Relaxed structures from a DFT study of a free-standing (111) film of 4 cation layers cut from non-polar orthorhombic (Pbcn) ZrO2; indexed on a 5.0 × 5.6 × 5.2 Å cell, bare

They can include metastable forms, forms that only their symmetry keeps from distorting, and reference structures, such as a clean host or a free molecule. Many lattices were held, and may come from another functional. Learned potentials proposed many of the starting structures, and made any amorphous part.

A film (32 O and 16 Zr atoms), relaxed in r2SCAN+rVV10:
48
Lattice="7.2216 0 0 -3.5017 6.6749 0 0 0 25.4" pbc="T T F"
O 6.411 1.305 7.001
O 2.092 1.157 7.235
O 0.811 5.666 7.314
O 4.165 5.263 7.749
Zr 0.629 2.345 7.953
Zr -1.032 6.007 7.976
Zr 2.444 6.433 8.14
O -0.966 3.78 8.209
Zr 4.314 3.196 8.415
O 2.29 3.455 8.836
O 4.479 1.251 9.022
O 0.238 1.034 9.385
O -0.861 6.054 9.988
O 2.076 5.872 10.228
O 4.404 3.717 10.379
Zr 2.358 4.015 10.935
Zr 4.152 0.654 10.972
O 0.398 3.375 10.99
O 2.504 1.833 11.339
Zr 0.536 1.204 11.381
Zr -1.194 4.565 11.389
O 5.745 1.518 11.908
O -2.743 5.978 12.077
O 0.211 5.845 12.396
O 2.635 4.107 13.002
O -1.633 3.973 13.322
O 0.602 1.76 13.49
Zr 5.811 2.072 14.017
Zr 4.039 5.386 14.01
O 3.843 1.445 14.059
Zr 2.194 2.623 14.426
O 2.447 6.577 14.408
Zr 0.486 5.938 14.463
O -1.558 6.235 15.019
O 0.77 4.081 15.17
O 3.706 3.899 15.412
O -1.112 2.243 16.013
O 1.866 2.026 16.377
O 0.555 6.498 16.562
Zr 2.033 0.083 16.984
O 3.812 6.174 17.189
Zr 0.4 3.518 17.259
Zr 5.718 0.932 17.446
Zr 3.876 3.948 17.423
O -1.32 4.69 17.65
O 2.034 4.286 18.085
O 4.254 2.121 18.162
O -0.066 1.974 18.399

A film (32 O and 16 Zr atoms), relaxed in r2SCAN+rVV10:
48
Lattice="7.2216 0 0 -3.5017 6.6749 0 0 0 24.8" pbc="T T F"
O 1.278 1.661 7.017
O 5.534 2.245 7.228
O 0.091 6.412 7.277
O 3.634 5.585 7.488
Zr -1.847 6.634 7.937
Zr 5.324 0.287 7.994
Zr 0.138 2.855 8.2
Zr 4.031 3.538 8.259
O -1.343 4.436 8.622
O 1.995 3.611 8.696
O -0.037 1.049 9.124
O 4.236 1.749 9.284
O 1.527 6.044 9.797
O 2.157 0.014 10.006
O 3.892 4.337 10.212
O 0.102 3.283 10.434
Zr 1.912 4.315 10.782
Zr -1.443 4.726 10.868
Zr 3.959 0.78 11.062
Zr 0.579 1.189 11.142
O 2.422 2.215 11.478
O 5.837 1.138 11.703
O 0.308 5.473 11.931
O -2.497 6.189 12.194
O -1.921 3.743 12.605
O 2.495 4.46 12.867
O 0.469 2.12 13.096
O 3.883 1.043 13.321
Zr 5.726 2.068 13.657
Zr 2.346 2.478 13.737
Zr 4.246 5.207 13.931
Zr 0.892 5.618 14.016
O 2.701 6.65 14.365
O -1.089 5.595 14.587
O 4.149 3.243 14.793
O 1.277 3.89 15.002
O 2.069 1.509 15.515
O -0.879 2.209 15.675
O 0.809 6.323 16.103
O 4.146 5.497 16.177
Zr -1.227 6.395 16.54
Zr 6.168 0.404 16.599
Zr 0.983 2.97 16.804
Zr 4.652 3.3 16.862
O -0.83 4.349 17.311
O 2.713 3.521 17.522
O 0.772 1.013 17.571
O 5.029 1.598 17.783
